Relaxed point defects in SrAl12O19 (P63/mmc)

Each is one defect in a periodic cell, named by the atoms that it adds and removes. Nearby atoms may have rearranged, and its site needn't be the most stable one. Unless it was free, the lattice is the bulk crystal's, which may come from another functional.

One O vacancy (Al72O113Sr6, charge +1, atomic moments summing to 0.4 μB), loosely relaxed in r2SCAN:
191
Lattice="8.3579 4.8255 0 0 9.6509 0 0 0 21.923" pbc="T T T"
Al 0.001 0.006 0.003
Al 2.788 4.822 0.002
Al 5.575 9.656 0.002
Al 2.788 1.612 0.612
Al 0.002 6.432 0.626
Al 5.574 6.432 0.626
O 1.301 0.751 1.163
O 0.014 3.214 1.209
O 5.562 3.214 1.21
O 2.789 3.33 1.162
O 1.496 5.567 1.158
O 4.081 5.567 1.157
O 7.069 5.573 1.16
O 2.788 8.036 1.187
O 5.577 8.16 1.154
O 4.275 10.401 1.163
O 6.866 10.399 1.16
O 8.357 12.985 1.154
Al 0.01 1.631 2.391
Al 1.383 4.018 2.392
Al 4.193 4.018 2.392
Al 6.955 4.025 2.388
Al 2.788 6.445 2.379
Al 1.396 8.816 2.362
Al 4.18 8.816 2.362
Al 6.98 8.85 2.388
Al 5.566 11.281 2.392
O 1.412 7.241 3.249
O 4.165 7.241 3.248
O 0.018 0.009 3.299
O 1.401 2.432 3.296
O 4.175 2.432 3.296
O 0 4.804 3.266
O 2.788 4.824 3.309
O 5.576 4.804 3.267
O 6.995 7.262 3.262
O 2.788 9.562 3.254
O 5.559 9.66 3.299
O 6.939 12.087 3.261
Al 2.788 11.136 4.091
Al 5.58 6.448 4.172
Al 8.355 11.273 4.171
Al 0.03 0.045 5.478
O 1.562 0.981 5.481
Al 2.788 4.888 5.481
O 1.258 5.733 5.481
O 4.317 5.733 5.481
O 6.856 5.736 5.481
O 0.022 7.935 5.481
O 5.555 7.933 5.481
Sr 2.789 7.983 5.48
Sr 8.279 8.091 5.481
Al 5.547 9.695 5.48
O 4.015 10.632 5.481
O 7.078 10.561 5.481
Sr 5.655 12.914 5.48
Al 5.579 6.448 6.79
Al 8.354 11.273 6.79
Al 2.788 11.136 6.869
O 0.018 0.009 7.663
O 1.401 2.431 7.666
O 4.175 2.432 7.665
O 0 4.805 7.695
O 2.787 4.824 7.653
O 5.576 4.804 7.695
O 1.411 7.241 7.713
O 4.164 7.241 7.714
O 6.995 7.262 7.7
O 2.788 9.563 7.707
O 5.558 9.66 7.663
O 6.939 12.087 7.7
Al 0.009 1.631 8.569
Al 1.383 4.017 8.57
Al 4.192 4.019 8.569
Al 6.955 4.025 8.574
Al 2.787 6.445 8.583
Al 1.396 8.816 8.599
Al 4.18 8.816 8.599
Al 6.979 8.851 8.574
Al 5.565 11.281 8.57
O 1.301 0.751 9.799
O 0.014 3.214 9.752
O 5.562 3.214 9.751
O 2.787 3.33 9.8
O 1.496 5.567 9.804
O 4.08 5.567 9.804
O 7.068 5.574 9.802
O 2.788 8.036 9.774
O 5.577 8.16 9.808
O 4.275 10.402 9.799
O 6.866 10.399 9.802
O 8.357 12.985 9.808
Al 0.002 6.432 10.336
Al 5.574 6.432 10.336
Al 2.788 1.613 10.35
Al 0.001 0.006 10.959
Al 2.788 4.822 10.959
Al 5.575 9.656 10.959
Al 0.003 3.218 11.582
Al 5.572 3.218 11.581
Al 2.787 8.041 11.596
O 0.002 1.495 12.088
O 2.788 1.61 12.148
O 1.495 4.078 12.09
O 4.08 4.077 12.089
O 7.065 4.081 12.086
O 2.788 6.315 12.092
O 0.003 6.435 12.141
O 5.573 6.435 12.141
O 1.293 8.908 12.09
O 4.281 8.908 12.089
O 6.868 8.906 12.086
O 5.573 11.146 12.087
Al 1.407 0.812 13.346
Al 2.788 3.203 13.346
Al 1.383 5.637 13.343
Al 4.193 5.637 13.343
Al 6.953 5.638 13.342
Al 0.001 8.029 13.342
Al 5.575 8.029 13.342
Al 4.169 10.463 13.346
Al 6.981 10.464 13.342
O 0 0.001 14.231
O 1.413 2.403 14.206
O 0.002 4.847 14.203
O 2.788 4.826 14.233
O 5.573 4.847 14.203
O 1.377 7.23 14.202
O 4.198 7.23 14.201
O 6.949 7.229 14.203
O 2.788 9.671 14.204
O 5.575 9.652 14.231
O 4.163 12.053 14.206
O 6.985 12.054 14.202
Al 0.002 3.218 15.139
Al 5.574 3.218 15.139
Al 2.788 8.043 15.14
Al 0.002 0.001 16.442
Sr 2.789 1.61 16.443
O 0 1.755 16.442
O 4.308 3.949 16.442
O 6.841 3.95 16.442
O 1.269 3.95 16.442
Al 2.789 4.826 16.443
Sr 0.003 6.434 16.443
Sr 5.576 6.435 16.443
O 2.787 6.581 16.442
O 1.521 8.774 16.442
O 4.056 8.775 16.442
O 7.094 8.774 16.442
Al 5.575 9.651 16.442
O 5.575 11.405 16.442
Al 0.002 3.218 17.745
Al 5.575 3.218 17.745
Al 2.788 8.043 17.745
O 0.001 0.001 18.654
O 1.413 2.402 18.678
O 0.003 4.847 18.681
O 2.788 4.826 18.651
O 5.574 4.847 18.681
O 1.378 7.23 18.683
O 4.199 7.23 18.683
O 6.949 7.229 18.682
O 2.788 9.672 18.68
O 5.576 9.652 18.654
O 4.163 12.054 18.678
O 6.985 12.054 18.682
Al 1.407 0.812 19.539
Al 2.788 3.203 19.538
Al 1.383 5.637 19.542
Al 4.193 5.637 19.542
Al 6.953 5.638 19.542
Al 0.001 8.029 19.543
Al 5.575 8.029 19.543
Al 4.169 10.463 19.539
Al 6.981 10.464 19.542
O 2.789 1.61 20.736
O 0.003 6.435 20.744
O 5.574 6.435 20.744
O 0.003 1.495 20.797
O 1.496 4.077 20.795
O 4.08 4.078 20.795
O 7.065 4.081 20.799
O 2.788 6.315 20.792
O 1.294 8.909 20.795
O 4.282 8.908 20.795
O 6.869 8.907 20.798
O 5.574 11.146 20.797
Al 0.004 3.218 21.303
Al 5.572 3.218 21.303
Al 2.788 8.041 21.288

One O vacancy (Al72O113Sr6, charge -1, atomic moments summing to 0.4 μB), loosely relaxed in r2SCAN:
191
Lattice="8.3579 4.8255 0 0 9.6509 0 0 0 21.923" pbc="T T T"
Al 2.785 4.825 -0.002
Al 5.572 9.651 -0.001
Al 2.791 1.611 0.612
Al 0.002 6.431 0.612
Al 5.571 6.436 0.613
O 1.301 0.751 1.12
O 2.79 3.328 1.131
O 1.49 5.574 1.131
O 4.084 5.577 1.13
O 7.062 5.577 1.121
O 0.002 8.151 1.12
O 5.573 8.154 1.131
O 4.278 10.403 1.131
O 6.873 10.399 1.13
O 0.003 3.215 1.193
O 5.577 3.221 1.193
O 2.785 8.046 1.193
Al 0.006 1.622 2.382
Al 1.39 4.018 2.385
Al 4.195 4.019 2.385
Al 6.961 4.019 2.382
Al 2.791 6.448 2.385
Al 1.408 8.844 2.382
Al 4.175 8.845 2.386
Al 6.98 8.844 2.384
Al 5.578 11.274 2.385
O 0.006 0.003 3.226
O 2.792 4.829 3.24
O 5.578 9.655 3.239
O 1.38 2.426 3.254
O 4.206 2.428 3.254
O 0.006 4.805 3.256
O 5.579 4.809 3.253
O 1.417 7.253 3.252
O 4.165 7.253 3.255
O 6.991 7.252 3.252
O 2.792 9.634 3.253
O 6.954 12.079 3.253
Al 2.795 1.613 4.184
Al 0.009 6.44 4.183
Al 5.583 6.44 4.184
Sr 0.013 3.225 5.449
O 2.804 3.086 5.495
Sr 5.587 3.23 5.456
O 1.289 5.714 5.495
O 4.32 5.709 5.497
O 6.861 5.709 5.496
O 0.018 7.91 5.5
O 5.589 7.91 5.495
Sr 2.8 8.051 5.457
O 1.534 10.531 5.495
O 4.07 10.534 5.5
O 7.102 10.541 5.493
Al 2.803 4.836 5.653
Al 0.019 9.66 5.681
Al 5.588 9.661 5.655
Al 5.589 6.441 6.794
Al 0.024 6.45 6.791
Al 2.808 11.27 6.792
O 1.397 2.434 7.697
O 4.219 2.445 7.717
O 0.019 4.824 7.695
O 2.814 4.843 7.676
O 5.596 4.799 7.702
O 1.441 7.259 7.723
O 4.173 7.266 7.705
O 6.999 7.262 7.707
O 2.802 9.639 7.727
O 0.033 9.657 7.657
O 5.59 9.671 7.661
O 6.966 12.087 7.721
Al 0.02 1.646 8.583
Al 1.392 4.026 8.577
Al 4.229 4.039 8.607
Al 2.826 6.468 8.61
Al 1.426 8.84 8.611
Al 4.182 8.847 8.589
Al 7.01 8.852 8.587
Al 5.587 11.297 8.591
Al 6.977 13.669 8.598
O 0.05 3.26 9.694
O 1.31 0.766 9.818
O 2.814 3.352 9.808
O 7.099 5.517 9.76
O 1.522 5.594 9.813
O 4.14 5.604 9.847
O 2.805 8.052 9.779
O 0.029 8.171 9.828
O 5.563 8.208 9.794
O 4.29 10.423 9.814
O 6.873 10.418 9.814
O 5.584 12.871 9.779
Al 2.794 1.63 10.335
Al 0.016 6.443 10.339
Al 5.726 6.501 10.421
Al 0.02 0.088 11.022
Al 2.78 4.821 10.965
Al 5.575 9.673 10.964
Al 5.558 3.231 11.589
Al 8.201 7.845 11.551
Al 2.794 8.017 11.588
O 1.447 4.04 12.087
O 4.054 4.065 12.114
O 7.049 4.099 12.102
O 2.759 6.295 12.117
O 1.299 8.843 12.103
O 4.27 8.904 12.103
O 6.821 8.979 12.144
O 5.544 11.164 12.108
O 2.801 11.252 12.139
O 8.342 11.264 12.149
O 5.482 6.401 12.216
Al 2.742 3.179 13.303
Al 1.339 5.607 13.31
Al 5.557 8.017 13.321
Al 1.365 10.437 13.328
Al 4.135 10.466 13.33
Al 6.965 10.461 13.33
Al 8.355 12.84 13.341
Al 4.17 5.63 13.354
Al 6.938 5.608 13.351
O 1.387 2.382 14.198
O 4.125 2.397 14.211
O 5.549 4.838 14.231
O 1.356 7.197 14.215
O 4.182 7.227 14.224
O 6.952 7.219 14.172
O 2.763 9.666 14.203
O 8.334 9.679 14.226
O 6.964 12.049 14.201
O 2.758 4.807 14.251
O 5.542 9.65 14.264
O 8.336 14.447 14.257
Al 5.553 3.206 15.134
Al 2.76 8.036 15.132
Al 8.345 8.029 15.122
Al 5.554 9.641 16.243
Al 2.768 4.812 16.253
O 1.253 3.937 16.418
O 4.282 3.937 16.428
O 2.775 6.562 16.425
O 8.338 6.569 16.441
O 1.505 8.761 16.448
O 4.038 8.771 16.427
O 7.066 8.757 16.414
Sr 2.772 11.25 16.444
Sr 8.344 11.245 16.444
O 5.554 11.391 16.421
Sr 5.552 6.426 16.462
O 6.822 13.586 16.452
Al 8.342 14.464 16.513
Al 2.783 8.033 17.738
Al 8.346 8.04 17.732
Al 5.556 12.857 17.739
O 8.351 14.471 18.626
O 1.406 2.396 18.661
O 2.779 4.821 18.681
O 5.564 4.844 18.665
O 1.367 7.221 18.664
O 4.194 7.222 18.664
O 6.938 7.221 18.664
O 5.566 9.646 18.684
O 2.779 9.668 18.665
O 8.351 9.668 18.659
O 4.152 12.046 18.665
O 6.977 12.047 18.665
Al 1.405 0.81 19.536
Al 2.78 3.202 19.533
Al 1.377 5.629 19.532
Al 4.18 5.632 19.536
Al 6.941 5.635 19.539
Al 5.565 8.029 19.536
Al 4.165 10.456 19.535
Al 6.969 10.454 19.533
Al 8.352 12.842 19.537
O 2.781 1.606 20.721
O 5.569 6.431 20.723
O 8.355 11.255 20.721
O 1.485 4.072 20.788
O 4.082 4.075 20.788
O 7.063 4.078 20.771
O 2.781 6.323 20.788
O 8.355 6.315 20.77
O 1.288 8.902 20.77
O 4.269 8.9 20.79
O 6.867 8.897 20.788
O 5.571 11.149 20.789
Al 5.572 3.217 21.305
Al 2.78 8.042 21.305
Al 8.356 8.037 21.305
Al 0 9.65 21.918

One interstitial Na atom (Al72NaO114Sr6, charge +1), loosely relaxed in r2SCAN:
193
Lattice="8.3579 4.8255 0 0 9.6509 0 0 0 21.923" pbc="T T T"
Al 2.783 4.826 0
Al 8.348 4.826 -0.002
Na 2.785 9.652 -0.001
Al 5.577 9.652 -0.001
Al 0.027 6.465 0.585
Al 5.541 6.466 0.585
O 7.034 5.594 1.136
O 6.892 10.42 1.135
O 1.255 0.785 1.211
O 5.571 3.236 1.224
O 2.784 3.405 1.214
O 1.491 5.603 1.152
O 4.077 5.603 1.152
O 8.355 8.061 1.223
O 5.585 8.168 1.153
O 4.313 10.436 1.211
O 8.341 12.994 1.153
O 2.784 8.08 1.447
Al 2.784 1.698 1.894
Al 6.947 4.024 2.404
Al 1.367 4.103 2.362
Al 4.201 4.103 2.362
Al 8.312 6.442 2.372
Al 2.784 6.53 2.41
Al 1.382 8.816 2.422
Al 4.186 8.817 2.422
Al 6.978 8.849 2.404
Al 5.615 11.266 2.372
O 1.478 2.406 3.158
O 4.09 2.406 3.157
O 2.784 9.836 3.196
O 0.002 4.807 3.29
O 5.566 4.807 3.289
O 8.343 4.837 3.293
O 2.785 4.875 3.329
O 7.01 7.266 3.297
O 5.583 9.663 3.29
O 6.916 12.091 3.297
O 1.393 7.269 3.355
O 4.175 7.27 3.355
Al 5.59 6.449 4.222
Al 8.336 11.273 4.223
Al 2.786 1.627 4.378
Al 2.785 4.847 5.344
O 1.516 0.899 5.53
O 2.787 3.092 5.5
Sr 5.602 3.253 5.526
O 1.262 5.703 5.512
O 4.309 5.703 5.512
O 6.842 5.712 5.523
O 5.588 7.912 5.536
Sr 2.785 8.004 5.541
Sr 8.326 8.079 5.525
O 7.086 10.536 5.524
O 4.056 10.55 5.531
O 8.342 12.737 5.535
Al 8.356 4.836 5.627
Al 5.573 9.661 5.638
Al 0.005 6.437 6.81
Al 5.568 6.437 6.81
Al 2.786 1.624 6.878
O 0.004 0.007 7.684
O 1.37 2.432 7.738
O 4.203 2.432 7.738
O 2.787 4.829 7.724
O 5.578 4.806 7.732
O 1.416 7.256 7.728
O 4.157 7.256 7.729
O 6.985 7.254 7.736
O 2.787 9.632 7.735
O 8.353 9.632 7.732
O 5.57 9.658 7.684
O 6.947 12.079 7.736
Al 1.385 4.029 8.593
Al 4.188 4.028 8.593
Al 6.951 4.016 8.601
Al 2.787 6.443 8.59
Al 8.356 6.459 8.605
Al 1.408 8.837 8.602
Al 4.164 8.837 8.603
Al 6.982 8.841 8.602
Al 5.576 11.285 8.606
O 1.293 0.747 9.824
O 2.787 3.331 9.832
O 1.491 5.576 9.83
O 4.083 5.576 9.83
O 7.071 5.572 9.824
O 2.787 8.048 9.78
O 8.353 8.044 9.786
O 0.003 8.163 9.822
O 5.571 8.163 9.822
O 4.281 10.398 9.824
O 6.86 10.398 9.824
O 5.578 12.87 9.786
Al 2.787 1.612 10.337
Al 0 6.435 10.33
Al 5.574 6.435 10.33
Al 2.787 4.825 10.96
Al 0.003 9.651 10.961
Al 5.571 9.651 10.961
Al 2.786 8.039 11.584
Al 8.357 8.041 11.592
Al 5.574 12.867 11.592
O 0.003 1.488 12.1
O 1.49 4.074 12.09
O 4.083 4.075 12.09
O 2.786 6.32 12.089
O 5.578 6.432 12.135
O 1.293 8.903 12.098
O 4.281 8.903 12.098
O 6.86 8.904 12.098
O 5.571 11.139 12.1
O 2.787 11.253 12.141
O 8.353 11.257 12.136
O 7.071 13.729 12.097
Al 1.407 0.813 13.321
Al 2.786 3.207 13.33
Al 1.385 5.622 13.328
Al 4.188 5.622 13.328
Al 6.951 5.634 13.322
Al 5.576 8.016 13.316
Al 4.164 10.464 13.319
Al 6.981 10.461 13.321
Al 8.355 12.844 13.318
O 1.416 2.395 14.193
O 2.786 4.822 14.196
O 5.577 4.845 14.19
O 1.37 7.218 14.184
O 4.203 7.219 14.184
O 6.946 7.222 14.186
O 0.004 9.643 14.237
O 5.569 9.643 14.238
O 2.787 9.67 14.188
O 8.353 9.67 14.189
O 4.157 12.046 14.192
O 6.985 12.048 14.187
Al 2.786 8.027 15.045
Al 0.005 3.214 15.111
Al 5.568 3.214 15.111
Al 5.575 9.642 16.294
Al 8.354 14.467 16.315
Sr 2.787 1.65 16.376
O 1.261 3.949 16.41
O 4.309 3.948 16.41
Sr 5.602 6.398 16.392
O 2.786 6.557 16.421
O 8.341 6.567 16.389
O 1.514 8.752 16.392
O 4.057 8.753 16.39
O 7.088 8.765 16.399
Sr 8.327 11.223 16.394
O 5.586 11.392 16.386
O 6.839 13.591 16.4
Al 2.785 4.802 16.578
Al 2.786 8.024 17.541
Al 8.336 8.029 17.7
Al 5.589 12.854 17.7
O 1.393 2.382 18.566
O 0.002 4.845 18.632
O 2.784 4.777 18.593
O 5.566 4.845 18.632
O 6.914 7.211 18.623
O 5.582 9.64 18.626
O 4.174 12.032 18.566
O 7.011 12.037 18.624
O 8.344 14.465 18.62
O 2.783 9.465 18.724
O 1.479 7.246 18.764
O 4.088 7.247 18.764
Al 1.383 0.836 19.499
Al 2.784 3.12 19.512
Al 6.947 5.628 19.518
Al 5.614 8.036 19.549
Al 4.185 10.485 19.5
Al 6.977 10.453 19.517
Al 8.311 12.861 19.549
Al 1.365 5.548 19.56
Al 4.202 5.549 19.56
Al 2.783 7.952 20.031
O 2.784 11.222 20.474
O 2.784 6.246 20.708
O 5.57 6.416 20.697
O 1.254 8.868 20.708
O 4.313 8.868 20.709
O 8.355 11.241 20.698
O 1.49 4.049 20.769
O 4.077 4.049 20.769
O 8.34 6.309 20.765
O 6.892 8.883 20.784
O 5.586 11.135 20.767
O 7.034 13.709 20.783
Al 0.027 3.186 21.337
Al 5.541 12.837 21.338

One interstitial Na atom (Al72NaO114Sr6, charge -1), loosely relaxed in r2SCAN:
193
Lattice="8.3579 4.8255 0 0 9.6509 0 0 0 21.923" pbc="T T T"
Al 8.291 4.786 0.023
Al 3.571 11.708 0.069
Al 5.549 6.428 0.592
Al 8.341 11.242 0.592
O 2.766 3.425 1.148
O 1.478 5.59 1.147
O 5.581 8.136 1.147
O 4.346 10.332 1.144
O 1.07 0.618 1.234
O 0 3.202 1.21
O 4.06 5.604 1.156
O 6.979 5.555 1.171
O 2.772 8.05 1.21
O 6.881 10.366 1.156
O 8.301 12.917 1.171
O 5.647 3.261 1.356
Na 2.648 1.53 2.028
Al 1.352 4.018 2.378
Al 4.211 4.033 2.396
Al 8.3 6.405 2.389
Al 2.767 6.458 2.379
Al 1.339 8.811 2.388
Al 4.155 8.814 2.378
Al 6.976 8.818 2.379
Al 5.6 11.281 2.396
Al 6.923 3.998 2.454
O 1.317 2.43 3.331
O 4.168 2.405 3.288
O 2.772 4.826 3.315
O 5.544 4.801 3.342
O 1.396 7.233 3.274
O 4.141 7.243 3.268
O 6.961 7.244 3.273
O 2.762 9.578 3.332
O 5.564 9.639 3.314
O 8.342 9.618 3.266
O 6.93 12.053 3.342
O 8.306 4.796 3.387
Al 5.552 6.436 4.204
Al 8.35 11.241 4.204
Al 2.771 11.25 4.357
Al 2.774 4.821 5.336
Al 5.563 9.643 5.336
Al 8.339 4.815 5.428
O 1.506 0.87 5.544
O 2.784 3.073 5.529
Sr 5.57 3.217 5.536
O 1.257 5.685 5.491
O 4.276 5.711 5.505
O 6.826 5.709 5.517
O 0 7.883 5.517
O 5.553 7.897 5.491
Sr 2.77 8.017 5.519
Sr 8.328 8.043 5.518
O 4.053 10.524 5.528
O 7.083 10.499 5.505
Al 5.557 6.43 6.803
Al 8.347 11.248 6.803
Al 2.774 1.602 6.87
O 1.361 2.42 7.747
O 2.774 4.818 7.743
O 5.558 4.797 7.731
O 8.346 4.819 7.715
O 1.403 7.239 7.731
O 4.151 7.243 7.735
O 6.97 7.246 7.731
O 2.776 9.621 7.748
O 5.56 9.644 7.743
O 8.348 9.625 7.734
O 6.933 12.067 7.731
O 4.185 2.416 7.751
Al 1.37 4.015 8.604
Al 4.178 4.013 8.603
Al 6.941 4.007 8.594
Al 2.777 6.438 8.597
Al 8.34 6.441 8.599
Al 1.39 8.828 8.599
Al 4.162 8.83 8.604
Al 6.964 8.837 8.597
Al 5.565 11.262 8.603
O 1.281 0.74 9.84
O 5.564 3.213 9.787
O 2.773 3.321 9.849
O 1.478 5.568 9.847
O 4.074 5.566 9.846
O 7.052 5.566 9.836
O 2.774 8.032 9.788
O 8.342 8.038 9.788
O 5.561 8.147 9.847
O 4.263 10.392 9.85
O 6.857 10.397 9.846
O 8.347 12.975 9.836
Al 2.773 1.601 10.361
Al 5.563 6.427 10.357
Al 8.347 11.255 10.357
Al 2.775 4.819 10.976
Al 8.347 4.819 10.974
Al 5.561 9.645 10.977
Al 5.561 3.211 11.596
Al 2.777 8.035 11.597
Al 8.347 8.038 11.596
O 1.479 4.072 12.105
O 4.071 4.071 12.105
O 7.052 4.071 12.102
O 2.777 6.314 12.104
O 8.347 6.316 12.101
O 1.285 8.897 12.101
O 4.266 8.896 12.106
O 6.856 8.898 12.105
O 5.561 11.141 12.106
O 2.775 1.601 12.164
O 5.565 6.426 12.162
O 8.347 11.257 12.162
Al 1.392 0.803 13.348
Al 2.776 3.201 13.351
Al 1.374 5.63 13.351
Al 4.18 5.629 13.351
Al 6.945 5.629 13.351
Al 5.563 8.025 13.351
Al 4.16 10.455 13.351
Al 6.965 10.456 13.352
Al 8.348 12.851 13.351
O 1.402 2.395 14.206
O 4.149 2.395 14.211
O 2.777 4.821 14.218
O 5.563 4.839 14.209
O 8.348 4.819 14.218
O 1.366 7.223 14.208
O 4.189 7.221 14.207
O 6.939 7.222 14.208
O 5.564 9.645 14.22
O 2.775 9.667 14.206
O 8.348 9.667 14.207
O 6.973 12.048 14.209
Al 5.56 3.209 15.141
Al 2.779 8.038 15.135
Al 8.351 8.037 15.135
O 1.26 3.941 16.419
O 4.291 3.944 16.434
O 6.83 3.943 16.427
Sr 5.571 6.43 16.423
O 2.776 6.579 16.43
O 8.348 6.566 16.428
O 1.503 8.77 16.428
O 4.043 8.771 16.418
O 7.088 8.763 16.429
Sr 2.777 11.253 16.41
Sr 8.355 11.258 16.424
O 5.561 11.394 16.434
Al 2.773 4.825 16.548
Al 5.567 9.637 16.541
Al 8.346 14.468 16.546
Al 2.771 8.042 17.723
Al 8.352 8.028 17.723
Al 5.582 12.873 17.73
O 1.402 2.402 18.625
O 0.019 4.837 18.636
O 2.754 4.858 18.558
O 5.573 4.873 18.617
O 1.355 7.236 18.643
O 4.2 7.246 18.635
O 6.946 7.204 18.642
O 5.585 9.604 18.557
O 2.782 9.662 18.623
O 7.007 12.04 18.617
O 8.34 14.465 18.615
O 4.176 2.411 18.656
Al 2.78 3.231 19.475
Al 6.932 5.625 19.547
Al 1.371 5.662 19.531
Al 4.182 5.677 19.479
Al 5.59 8.005 19.53
Al 4.189 10.44 19.473
Al 7.008 10.433 19.479
Al 1.389 10.451 19.51
Al 8.338 12.84 19.547
O 5.746 10.986 20.648
O 2.698 11.205 20.573
O 4.035 4.309 20.651
O 0.016 6.416 20.706
O 5.566 6.456 20.706
O 6.999 4.04 20.776
O 1.496 4.08 20.759
O 8.324 6.279 20.771
O 2.726 6.399 20.764
O 6.905 8.81 20.763
O 1.242 8.893 20.771
O 4.282 8.903 20.758
Al 5.454 3.149 21.298
Al 0.04 3.16 21.314
Al 2.757 8.105 21.314
Al 2.781 4.902 21.89
Al 5.636 9.606 21.889

One interstitial Na atom (Al72NaO114Sr6, atomic moments summing to 0.6 μB), loosely relaxed in r2SCAN:
193
Lattice="8.3579 4.8255 0 0 9.6509 0 0 0 21.923" pbc="T T T"
Al 8.321 4.804 0.017
Al 3.58 2.066 0.069
Al 5.546 6.43 0.587
Al 8.341 11.238 0.587
O 2.81 3.371 1.073
O 1.469 5.57 1.122
O 4.065 5.594 1.13
O 5.559 8.137 1.122
O 4.325 10.398 1.072
O 6.877 10.373 1.13
O 1.077 0.621 1.236
O 6.978 5.544 1.154
O 2.774 8.046 1.209
O 8.355 8.029 1.209
O 8.291 12.921 1.154
O 5.6 3.233 1.27
Na 2.644 1.526 2.039
Al 1.34 4.028 2.394
Al 4.189 4.042 2.407
Al 6.917 3.993 2.408
Al 2.763 6.434 2.387
Al 8.296 6.412 2.377
Al 1.344 8.803 2.377
Al 4.159 8.797 2.394
Al 6.954 8.826 2.387
Al 5.596 11.257 2.407
O 2.76 4.808 3.23
O 5.545 9.636 3.23
O 1.315 2.431 3.327
O 4.167 2.405 3.279
O 5.549 4.793 3.308
O 1.385 7.225 3.262
O 4.138 7.223 3.271
O 6.95 7.238 3.262
O 2.763 9.574 3.327
O 8.324 9.623 3.27
O 6.926 12.059 3.308
O 8.301 4.792 3.368
Al 5.544 6.429 4.205
Al 8.34 11.237 4.205
Al 2.781 1.605 4.373
Al 8.334 4.811 5.325
O 1.497 0.863 5.535
Sr 5.57 3.217 5.491
O 1.255 5.682 5.524
O 4.277 5.695 5.533
O 6.823 5.7 5.504
O 5.549 7.896 5.525
Sr 2.765 8.011 5.476
Sr 8.32 8.041 5.475
O 7.07 10.506 5.533
O 8.349 12.71 5.504
O 2.779 3.068 5.565
O 4.047 10.522 5.565
Al 2.769 4.819 5.726
Al 5.558 9.639 5.727
Al 5.565 6.421 6.808
Al 8.344 11.259 6.808
Al 2.762 1.594 6.88
O 2.772 4.817 7.703
O 5.555 4.794 7.742
O 8.344 4.817 7.741
O 1.401 7.237 7.742
O 4.15 7.24 7.748
O 6.968 7.245 7.742
O 5.558 9.642 7.703
O 8.345 9.625 7.748
O 6.929 12.064 7.742
O 1.359 2.42 7.76
O 4.181 2.414 7.767
O 2.775 9.618 7.76
Al 1.355 4.005 8.624
Al 4.19 4.006 8.625
Al 6.946 4.01 8.596
Al 8.338 6.43 8.601
Al 2.772 6.452 8.617
Al 1.38 8.83 8.601
Al 4.146 8.822 8.624
Al 6.974 8.825 8.617
Al 5.564 11.276 8.625
O 1.284 0.741 9.85
O 5.562 3.211 9.802
O 2.774 3.33 9.841
O 1.484 5.562 9.837
O 4.064 5.562 9.837
O 7.048 5.568 9.846
O 2.775 8.029 9.801
O 8.341 8.04 9.801
O 5.559 8.154 9.837
O 4.271 10.388 9.841
O 6.849 10.389 9.837
O 8.346 12.97 9.846
Al 2.774 1.601 10.357
Al 5.559 6.427 10.354
Al 8.346 11.251 10.354
Al 2.774 4.819 10.983
Al 8.346 4.818 10.978
Al 5.56 9.644 10.983
Al 5.564 3.212 11.613
Al 2.773 8.035 11.613
Al 8.346 8.035 11.613
O 1.484 4.073 12.113
O 4.067 4.074 12.113
O 7.055 4.073 12.109
O 2.775 6.309 12.112
O 8.348 6.313 12.109
O 1.283 8.898 12.109
O 4.269 8.899 12.113
O 6.851 8.9 12.112
O 5.562 11.136 12.113
O 2.78 1.605 12.159
O 5.559 6.43 12.157
O 8.348 11.249 12.157
Al 1.391 0.803 13.352
Al 2.777 3.196 13.35
Al 1.37 5.632 13.351
Al 4.184 5.632 13.352
Al 6.948 5.629 13.355
Al 5.562 8.021 13.351
Al 4.157 10.458 13.35
Al 6.97 10.458 13.352
Al 8.349 12.854 13.355
O 1.402 2.397 14.203
O 4.154 2.398 14.206
O 2.777 4.821 14.249
O 5.563 4.84 14.204
O 8.349 4.821 14.229
O 1.368 7.222 14.203
O 4.185 7.224 14.203
O 6.939 7.224 14.203
O 5.564 9.646 14.249
O 2.777 9.667 14.203
O 8.349 9.663 14.203
O 6.973 12.049 14.204
Al 5.567 3.214 15.139
Al 2.775 8.04 15.136
Al 8.351 8.034 15.136
O 1.263 3.944 16.413
O 6.836 3.947 16.43
O 4.301 3.951 16.419
Al 2.779 4.826 16.393
Sr 5.571 6.431 16.441
O 2.778 6.58 16.417
O 8.347 6.571 16.426
O 1.507 8.768 16.426
O 4.047 8.772 16.413
O 7.088 8.767 16.418
Al 5.569 9.644 16.394
Sr 2.774 11.251 16.412
Sr 8.356 11.258 16.441
O 5.572 11.399 16.419
Al 8.352 4.822 16.525
Al 5.584 3.224 17.718
Al 2.779 8.031 17.716
Al 8.345 8.041 17.716
O 1.395 2.398 18.618
O 4.174 2.409 18.623
O 0.006 4.846 18.639
O 8.349 4.82 18.612
O 2.771 4.853 18.586
O 5.576 4.857 18.638
O 1.365 7.232 18.644
O 4.2 7.233 18.639
O 6.946 7.217 18.644
O 5.589 9.624 18.586
O 2.774 9.659 18.618
O 6.995 12.051 18.638
Al 2.771 3.23 19.426
Al 4.183 10.435 19.427
Al 1.396 0.806 19.51
Al 1.376 5.649 19.515
Al 6.946 5.639 19.53
Al 4.186 5.654 19.496
Al 5.58 8.017 19.515
Al 6.989 10.449 19.497
Al 8.357 12.846 19.53
O 2.769 1.598 20.551
O 1.5 4.078 20.749
O 4.068 4.188 20.701
O 0.008 6.426 20.701
O 5.569 6.444 20.701
O 4.282 8.91 20.749
O 5.661 11.079 20.701
O 7.053 4.072 20.763
O 8.35 6.299 20.768
O 2.762 6.369 20.761
O 1.273 8.907 20.768
O 6.896 8.858 20.761
Al 0.034 3.184 21.31
Al 5.564 3.212 21.285
Al 2.775 8.088 21.31
Al 2.774 4.891 21.889
Al 5.623 9.607 21.889
